Relaxed crystal structures

PdCu5 (Cmmm), relaxed in r2SCAN:
{"group": "Cmmm", "cell": {"a": 3.68, "b": 10.827, "c": 3.636}, "sites": [["Pd", "2a", 0, 0, 0], ["Cu", "2c", 0.5, 0, 0.5], ["Cu", "4i", 0, 0.3295, 0], ["Cu", "4j", 0, 0.1704, 0.5]]}

TiCu3Zn (Pnma), relaxed in r2SCAN:
{"group": "Pnma", "cell": {"a": 4.549, "b": 4.323, "c": 12.958}, "sites": [["Ti", "4c", 0.3545, 0.25, 0.4032], ["Zn", "4c", 0.3472, 0.25, 0.7964], ["Cu", "4c", 0.3438, 0.25, -0.0022], ["Cu", "4c", 0.3474, 0.25, 0.1987], ["Cu", "4c", 0.3255, 0.25, 0.6006]]}

ScCu4Sn (F-43m), relaxed in PBEsol:
{"group": "F-43m", "cell": {"a": 7.004}, "sites": [["Sc", "4a", 0, 0, 0], ["Cu", "16e", 0.6255, 0.6255, 0.6255], ["Sn", "4c", 0.25, 0.25, 0.25]]}

TiCu4 (Pnma), no spin, relaxed in r2SCAN:
{"group": "Pnma", "cell": {"a": 4.482, "b": 4.296, "c": 12.811}, "sites": [["Ti", "4c", 0.3482, 0.25, 0.4031], ["Cu", "4c", 0.3258, 0.25, 0.7979], ["Cu", "4c", 0.3409, 0.25, -0.003], ["Cu", "4c", 0.348, 0.25, 0.2004], ["Cu", "4c", 0.3191, 0.25, 0.6048]]}
